Relaxed structures: Fm-3m Co(111) on Fm-3m Co2MnSi(111)

7 cells of Co(111) on 3 of Co2MnSi(111), with [2-31] along [1-21]; the film is strained by +4.2% and +4.2% in the plane and −4.6% along its normal. The learned potential PET-MAD placed the film on the substrate, for up to three pairs of terminations. DFT then relaxed up to 6 Å on each side of the interface, with the rest of the substrate held and the rest of the film rigid, and the same atoms of each slab alone.

The interface (Co66Mn12Si12), relaxed in r2SCAN+rVV10:
90
Lattice="0 6.8255 0 -5.9111 -3.4128 0 0 0 38.4" pbc="T T F"
Co -3.941 0 7.443
Co 0 0 7.443
Co -1.97 3.413 7.443
Si -3.941 -2.275 8.247
Si -1.97 1.138 8.247
Si 0 4.55 8.247
Co -1.97 -1.138 9.052
Co -3.941 2.275 9.052
Co 0 2.275 9.052
Mn -3.941 0 9.856
Mn 0 0 9.856
Mn -1.97 3.413 9.856
Co -3.941 -2.275 10.66
Co -1.97 1.138 10.66
Co 0 4.55 10.66
Si -1.97 -1.138 11.465
Si -3.941 2.275 11.465
Si 0 2.275 11.465
Co -3.941 0 12.269
Co 0 0 12.269
Co -1.97 3.413 12.269
Mn -3.941 -2.275 13.073
Mn -1.97 1.138 13.073
Mn 0 4.55 13.073
Co -1.97 -1.138 13.878
Co -3.941 2.275 13.878
Co 0 2.275 13.878
Si -3.938 -0.001 14.671
Si 0 0.002 14.671
Si -1.972 3.412 14.671
Co -3.942 -2.274 15.482
Co -1.971 1.138 15.487
Co -0.001 4.551 15.474
Mn -1.964 -1.131 16.309
Mn -3.94 2.267 16.308
Mn -0.01 2.28 16.308
Co -5.905 -3.407 17.081
Co -3.941 -0.007 17.08
Co -1.98 3.418 17.08
Si -3.943 -2.273 17.837
Si -0.002 4.552 17.834
Si -1.972 1.139 17.905
Co -3.967 2.134 18.807
Co -0.112 2.37 18.804
Co -1.834 5.741 18.809
Mn -5.735 -3.263 19.448
Mn -3.903 -0.222 19.447
Mn -2.186 3.491 19.446
Co -1.969 1.145 20.824
Co -5.257 -1.713 21.236
Co -2.801 -1.403 21.237
Co -3.759 3.141 21.238
Co -4.54 0.813 21.4
Co -0.969 3.543 21.399
Co -0.394 5.913 21.408
Co -4.227 -0.789 23.213
Co -1.762 -0.264 23.177
Co -3.297 1.673 23.174
Co -0.852 2.03 23.17
Co -5.072 3.573 23.214
Co -2.513 4.068 23.212
Co -5.908 1.146 23.364
Co -3.941 -2.266 25.199
Co -5.634 -0.352 25.214
Co -3.117 0.185 25.2
Co -0.568 0.641 25.2
Co -4.756 2.14 25.215
Co -2.235 2.618 25.199
Co -1.438 5.067 25.215
Co -5.351 -1.776 27.183
Co -2.817 -1.289 27.183
Co -4.506 0.661 27.183
Co -1.973 1.149 27.183
Co -3.662 3.099 27.183
Co -1.129 3.587 27.183
Co -0.284 6.024 27.183
Co -4.225 -0.801 29.113
Co -1.692 -0.314 29.113
Co -3.38 1.636 29.113
Co -0.847 2.124 29.113
Co -5.069 3.587 29.113
Co -2.536 4.074 29.113
Co -0.003 4.562 29.113
Co -3.943 -2.264 31.042
Co -5.632 -0.314 31.042
Co -3.099 0.174 31.042
Co -0.566 0.661 31.042
Co -4.788 2.124 31.042
Co -2.254 2.611 31.042
Co -1.41 5.049 31.042

The strained slab of Fm-3m Co(111) alone (Co42), relaxed in r2SCAN+rVV10:
42
Lattice="0 6.8255 0 -5.9111 -3.4128 0 0 0 23.04" pbc="T T F"
Co -5.335 -1.756 6.651
Co -2.801 -1.269 6.651
Co -4.49 0.681 6.651
Co -1.957 1.169 6.651
Co -3.646 3.119 6.651
Co -1.112 3.606 6.651
Co -0.268 6.044 6.651
Co -4.209 -0.782 8.528
Co -1.676 -0.294 8.528
Co -5.898 1.168 8.528
Co -3.365 1.656 8.528
Co -0.831 2.143 8.528
Co -5.053 3.606 8.528
Co -2.52 4.093 8.528
Co -3.928 -2.244 10.523
Co -5.617 -0.294 10.523
Co -3.084 0.194 10.523
Co -0.551 0.681 10.523
Co -4.773 2.144 10.523
Co -2.24 2.631 10.523
Co -1.395 5.069 10.523
Co -5.337 -1.755 12.485
Co -2.803 -1.268 12.485
Co -4.492 0.682 12.485
Co -1.959 1.17 12.485
Co -3.648 3.12 12.485
Co -1.114 3.608 12.485
Co -0.27 6.045 12.485
Co -4.211 -0.78 14.414
Co -1.677 -0.293 14.414
Co -5.9 1.17 14.414
Co -3.366 1.658 14.414
Co -0.833 2.145 14.414
Co -5.055 3.608 14.414
Co -2.522 4.095 14.414
Co -3.929 -2.243 16.343
Co -5.618 -0.292 16.343
Co -3.085 0.195 16.343
Co -0.551 0.682 16.343
Co -4.774 2.145 16.343
Co -2.24 2.633 16.343
Co -1.396 5.07 16.343

The interface (Co66Mn12Si12), relaxed in r2SCAN+rVV10:
90
Lattice="0 6.8255 0 -5.9111 -3.4128 0 0 0 38.4" pbc="T T F"
Co -3.941 -2.275 7.42
Co -1.97 1.138 7.42
Co 0 4.55 7.42
Mn -1.97 -1.138 8.225
Mn -3.941 2.275 8.225
Mn 0 2.275 8.225
Co -3.941 0 9.029
Co 0 0 9.029
Co -1.97 3.413 9.029
Si -3.941 -2.275 9.834
Si -1.97 1.138 9.834
Si 0 4.55 9.834
Co -1.97 -1.138 10.638
Co -3.941 2.275 10.638
Co 0 2.275 10.638
Mn -3.941 0 11.442
Mn 0 0 11.442
Mn -1.97 3.413 11.442
Co -3.941 -2.275 12.247
Co -1.97 1.138 12.247
Co 0 4.55 12.247
Si -1.97 -1.138 13.051
Si -3.941 2.275 13.051
Si 0 2.275 13.051
Co -3.941 0 13.856
Co 0 0 13.856
Co -1.97 3.413 13.856
Mn -1.972 1.136 14.648
Mn -0.001 4.552 14.647
Mn -3.937 4.55 14.652
Co -5.91 -1.14 15.478
Co -1.968 -1.134 15.498
Co -3.944 2.276 15.49
Si -3.946 0.005 16.261
Si -5.904 3.415 16.267
Si -1.972 3.408 16.254
Co -1.976 1.132 17.045
Co -0.013 4.557 17.042
Co -3.923 4.555 17.057
Mn -5.896 -1.159 17.921
Mn -1.962 -1.113 17.991
Mn -3.958 2.28 17.971
Co -1.984 3.347 18.73
Co -3.998 0.052 18.79
Co -5.84 3.426 18.878
Si -3.837 -2.175 19.301
Si -1.907 1.093 19.28
Si -0.15 4.49 19.267
Co -0.098 2.399 20.634
Co -3.448 -0.538 21.042
Co -1.837 4.402 21.004
Co -0.999 -0.059 21.084
Co -2.736 2.013 21.112
Co -5.075 1.51 21.154
Co -4.424 3.817 21.226
Co -4.913 -0.077 22.949
Co -1.491 2.923 22.93
Co -5.813 -2.419 23.008
Co -2.391 0.488 23.004
Co -3.197 4.853 23.014
Co -0.673 5.324 23.002
Co -4.043 2.412 23.12
Co -4.625 -1.483 24.989
Co -2.092 -0.986 24.993
Co -3.794 0.931 25.007
Co -1.272 1.46 24.994
Co -5.49 2.922 25.004
Co -2.914 3.406 25.004
Co -0.399 3.882 24.981
Co -3.503 -0.501 26.974
Co -0.969 -0.013 26.974
Co -5.191 1.45 26.974
Co -2.658 1.937 26.974
Co -0.125 2.425 26.974
Co -4.347 3.887 26.974
Co -1.814 4.375 26.974
Co -5.754 -2.451 28.903
Co -4.91 -0.013 28.903
Co -2.377 0.474 28.903
Co -4.066 2.425 28.903
Co -1.532 2.912 28.903
Co -3.221 4.862 28.903
Co -0.688 5.35 28.903
Co -4.628 -1.476 30.832
Co -2.095 -0.988 30.832
Co -3.784 0.962 30.832
Co -1.251 1.45 30.832
Co -5.473 2.912 30.832
Co -2.94 3.4 30.832
Co -0.406 3.887 30.832

The interface (Co66Mn12Si12), relaxed in r2SCAN+rVV10:
90
Lattice="0 6.8255 0 -5.9111 -3.4128 0 0 0 38.4" pbc="T T F"
Si -3.941 -2.275 7.399
Si -1.97 1.138 7.399
Si 0 4.55 7.399
Co -1.97 -1.138 8.203
Co -3.941 2.275 8.203
Co 0 2.275 8.203
Mn -3.941 0 9.008
Mn 0 0 9.008
Mn -1.97 3.413 9.008
Co -3.941 -2.275 9.812
Co -1.97 1.138 9.812
Co 0 4.55 9.812
Si -1.97 -1.138 10.617
Si -3.941 2.275 10.617
Si 0 2.275 10.617
Co -3.941 0 11.421
Co 0 0 11.421
Co -1.97 3.413 11.421
Mn -3.941 -2.275 12.225
Mn -1.97 1.138 12.225
Mn 0 4.55 12.225
Co -1.97 -1.138 13.03
Co -3.941 2.275 13.03
Co 0 2.275 13.03
Si -3.941 0 13.834
Si 0 0 13.834
Si -1.97 3.413 13.834
Co -1.975 1.138 14.639
Co -3.94 4.549 14.638
Co 0 4.554 14.639
Mn -0.001 2.276 15.428
Mn -1.972 -1.136 15.455
Mn -3.943 2.276 15.47
Co -3.942 0.001 16.256
Co -0.003 0.001 16.254
Co -1.972 3.415 16.253
Si -5.909 1.148 17.004
Si -1.983 1.139 17.005
Si -3.937 4.544 17.003
Co -0.001 2.276 17.785
Co -1.974 -1.135 17.901
Co -3.944 2.278 17.992
Mn -4.018 -0.129 18.721
Mn -0.074 0.13 18.711
Mn -1.824 3.412 18.709
Co -2.138 1.13 19.345
Co -5.837 1.289 19.343
Co -3.85 4.406 19.341
Co -1.963 5.683 20.601
Co -3.722 0.87 21.035
Co -5.234 2.79 21.023
Co -2.816 3.146 21.027
Co -4.537 -1.473 21.181
Co -0.934 1.255 21.165
Co -0.375 3.584 21.164
Co -3.299 -0.629 22.976
Co -0.831 -0.24 22.966
Co -5.076 1.279 23.014
Co -2.494 1.762 23.011
Co -4.199 3.746 23.017
Co -1.725 4.255 22.963
Co -5.896 -1.149 23.153
Co -5.617 -2.643 25.009
Co -4.739 -0.157 25.009
Co -2.219 0.323 24.994
Co -3.924 2.263 24.994
Co -1.42 2.776 25.009
Co -3.091 4.714 24.993
Co -0.551 5.177 24.993
Co -4.488 -1.633 26.976
Co -3.643 0.805 26.976
Co -1.11 1.292 26.976
Co -5.332 2.755 26.976
Co -2.799 3.242 26.976
Co -0.266 3.73 26.976
Co -1.955 5.68 26.976
Co -5.895 -1.145 28.905
Co -3.362 -0.658 28.905
Co -0.829 -0.17 28.905
Co -5.051 1.292 28.905
Co -2.518 1.78 28.905
Co -4.206 3.73 28.905
Co -1.673 4.217 28.905
Co -5.614 -2.608 30.834
Co -4.769 -0.17 30.834
Co -2.236 0.317 30.834
Co -3.925 2.267 30.834
Co -1.392 2.755 30.834
Co -3.08 4.705 30.834
Co -0.547 5.193 30.834
